Relaxed crystal structures

TlBa2Nb3O10 (P4/mmm), relaxed in r2SCAN:
{"group": "P4/mmm", "cell": {"a": 3.959, "c": 15.612}, "sites": [["Tl", "1a", 0, 0, 0], ["Ba", "2g", 0, 0, 0.3543], ["Nb", "1d", 0.5, 0.5, 0.5], ["Nb", "2h", 0.5, 0.5, 0.2045], ["O", "2e", 0, 0.5, 0.5], ["O", "2h", 0.5, 0.5, 0.092], ["O", "2h", 0.5, 0.5, 0.3739], ["O", "4i", 0, 0.5, 0.2303]]}

TlCa2Nb3O10 (P21/c), relaxed in r2SCAN:
{"group": "P2_1/c", "cell": {"a": 15.027, "b": 5.408, "c": 5.458, "beta": 88.18}, "sites": [["Tl", "2b", 0.5, 0, 0], ["Ca", "4e", 0.1454, 0.9995, 0.0217], ["Nb", "2c", 0, 0, 0.5], ["Nb", "4e", 0.2858, -0.0039, 0.4793], ["O", "4e", 0.023, 0.6878, 0.3084], ["O", "4e", 0.1257, 0.0771, 0.4645], ["O", "4e", 0.2409, 0.7226, 0.2501], ["O", "4e", 0.2742, 0.29, 0.6821], ["O", "4e", 0.4015, 0.9413, 0.4742]]}

CsPb2Nb3O10 (P4/mmm), relaxed in r2SCAN:
{"group": "P4/mmm", "cell": {"a": 3.96, "c": 15.435}, "sites": [["Cs", "1a", 0, 0, 0], ["Pb", "2g", 0, 0, 0.3548], ["Nb", "1d", 0.5, 0.5, 0.5], ["Nb", "2h", 0.5, 0.5, 0.2168], ["O", "2e", 0, 0.5, 0.5], ["O", "2h", 0.5, 0.5, 0.1028], ["O", "2h", 0.5, 0.5, 0.372], ["O", "4i", 0, 0.5, 0.2411]]}

CsPb2Nb3O10 (Pmc21), relaxed in r2SCAN:
{"group": "Pmc2_1", "cell": {"a": 15.598, "b": 5.574, "c": 5.604}, "sites": [["Cs", "2a", 0, 0.2497, 0], ["Pb", "4c", 0.3548, 0.246, 0.0331], ["Nb", "2b", 0.5, 0.2466, 0.5107], ["Nb", "4c", 0.214, 0.2508, 0.5], ["O", "2b", 0.5, 0.0458, 0.1849], ["O", "2b", 0.5, 0.4632, 0.7668], ["O", "4c", 0.1015, 0.2509, 0.4971], ["O", "4c", 0.2386, 0.0056, 0.2327], ["O", "4c", 0.2389, 0.4963, 0.2352], ["O", "4c", 0.3742, 0.2448, 0.4654]]}

Pb2InNb3O10 (Pmc21), relaxed in r2SCAN:
{"group": "Pmc2_1", "cell": {"a": 15.568, "b": 5.564, "c": 5.59}, "sites": [["Pb", "4c", 0.3544, 0.2465, 0], ["In", "2a", 0, 0.2492, 0.1476], ["Nb", "2b", 0.5, 0.2465, 0.479], ["Nb", "4c", 0.214, 0.2508, 0.4708], ["O", "2b", 0.5, 0.0464, 0.1541], ["O", "2b", 0.5, 0.4627, 0.7368], ["O", "4c", 0.1006, 0.2521, 0.4587], ["O", "4c", 0.2388, 0.0053, 0.202], ["O", "4c", 0.2394, 0.4962, 0.2041], ["O", "4c", 0.3737, 0.245, 0.4361]]}

RbPb2Nb3O10 (Pc), relaxed in r2SCAN:
{"group": "Pc", "cell": {"a": 15.517, "b": 5.541, "c": 5.567, "beta": 90}, "sites": [["Rb", "2a", 0.5, 0.2501, 0.003], ["Pb", "2a", 0.1475, 0.2594, 0.0322], ["Pb", "2a", 0.8531, 0.2458, 0.0314], ["Nb", "2a", 0.0004, 0.254, 0.5111], ["Nb", "2a", 0.2917, 0.248, 0.5002], ["Nb", "2a", 0.7092, 0.251, 0.4999], ["O", "2a", 0.0042, 0.9566, 0.2751], ["O", "2a", 0.9971, 0.5515, 0.6813], ["O", "2a", 0.1271, 0.2703, 0.4673], ["O", "2a", 0.8739, 0.2377, 0.468], ["O", "2a", 0.264, 0.0006, 0.2408], ["O", "2a", 0.2675, 0.508, 0.7324], ["O", "2a", 0.737, 0.5026, 0.7381], ["O", "2a", 0.7336, 0.0063, 0.2342], ["O", "2a", 0.405, 0.2426, 0.4986], ["O", "2a", 0.596, 0.2565, 0.4984]]}

TlPb2Nb3O10 (P3m1), relaxed in r2SCAN:
{"group": "P3m1", "cell": {"a": 7.547, "c": 18.566}, "sites": [["Tl", "3d", 0.5003, 0.4997, 0.996], ["Tl", "1b", "1/3", "2/3", 0.1376], ["Pb", "3d", 0.1695, 0.8305, 0.3168], ["Pb", "3d", 0.8317, 0.1683, 0.6607], ["Pb", "1a", 0, 0, 0.4872], ["Pb", "1c", "2/3", "1/3", 0.8401], ["Nb", "1a", 0, 0, -0.0131], ["Nb", "1c", "2/3", "1/3", 0.3222], ["Nb", "1b", "1/3", "2/3", 0.6543], ["Nb", "3d", 0.8349, 0.1651, 0.1579], ["Nb", "3d", 0.5014, 0.4986, 0.4905], ["Nb", "3d", 0.1683, 0.8317, 0.824], ["O", "1a", 0, 0, 0.363], ["O", "1a", 0, 0, 0.6292], ["O", "1c", "2/3", "1/3", 0.7301], ["O", "1b", "1/3", "2/3", 0.2536], ["O", "3d", 0.8781, 0.1219, 0.0606], ["O", "3d", 0.5425, 0.4575, 0.3922], ["O", "3d", 0.2074, 0.7926, 0.7236], ["O", "3d", 0.1233, 0.8767, 0.9314], ["O", "3d", 0.7927, 0.2073, 0.2688], ["O", "3d", 0.4584, 0.5416, 0.5999], ["O", "3d", 0.1223, 0.8777, 0.1855], ["O", "3d", 0.7913, 0.2087, 0.5157], ["O", "3d", 0.4572, 0.5428, 0.8466], ["O", "3d", 0.8756, 0.1244, 0.8087], ["O", "3d", 0.5456, 0.4544, 0.145], ["O", "3d", 0.2092, 0.7908, 0.4764]]}

TlPb2Nb3O10 (C2/m), relaxed in r2SCAN:
{"group": "C2/m", "cell": {"a": 13.08, "b": 7.568, "c": 18.406, "beta": 89.78}, "sites": [["Tl", "4i", 0.3312, 0, 0.1748], ["Tl", "4i", 0.1764, 0, 0.3288], ["Pb", "2b", 0, 0.5, 0], ["Pb", "4e", 0.25, 0.25, 0], ["Pb", "2c", 0, 0, 0.5], ["Pb", "8j", 0.9143, 0.2441, 0.327], ["Nb", "2a", 0, 0, 0], ["Nb", "4i", 0.665, 0, 0.3337], ["Nb", "4i", 0.8254, 0, 0.1644], ["Nb", "8j", 0.5781, 0.2523, 0.1668], ["Nb", "2d", 0, 0.5, 0.5], ["Nb", "4f", 0.25, 0.25, 0.5], ["O", "4i", 0.3323, 0, 0.052], ["O", "4i", 0.988, 0, 0.3652], ["O", "4i", 0.8753, 0, 0.063], ["O", "8j", 0.5615, 0.3124, 0.0618], ["O", "4i", 0.5423, 0, 0.3966], ["O", "8j", 0.7296, 0.8179, 0.3969], ["O", "4i", 0.7933, 0, 0.2725], ["O", "8j", 0.6014, 0.1836, 0.2707], ["O", "4i", 0.1205, 0, 0.1832], ["O", "8j", 0.9391, 0.1815, 0.1898], ["O", "4i", 0.2082, 0, 0.4807], ["O", "8j", 0.8964, 0.3122, 0.4791], ["O", "4i", 0.5456, 0, 0.1447], ["O", "8j", 0.7282, 0.8168, 0.1467]]}
